Relaxed surfaces of AuSe (C2/m)

Miller indices refer to the conventional cell with roughly a = 8.4 Å, b = 3.7 Å, c = 6.3 Å, beta = 106.0°. A slab's termination, or an adsorbate's site, needn't be the most stable one. Unless it was free, the lattice is the bulk crystal's, which may come from another functional.

A (100) slab (8 Au and 8 Se atoms), relaxed in r2SCAN+rVV10:
16
Lattice="3.6852 0 0 0 6.3456 0 0 0 28.7999" pbc="T T F"
Se 0 4.305 7.061
Au 1.843 3.185 8.32
Au 0 6.34 8.372
Se 0 2.083 9.594
Se 1.843 5.416 11.111
Au 1.843 1.139 12.386
Au 0 4.31 12.388
Se 1.843 3.205 13.664
Se 0 0.202 15.136
Au 0 2.268 16.413
Au 1.843 5.442 16.412
Se 0 4.337 17.688
Se 1.843 1.324 19.206
Au 1.843 3.412 20.428
Au 0 0.222 20.48
Se 1.843 5.447 21.739
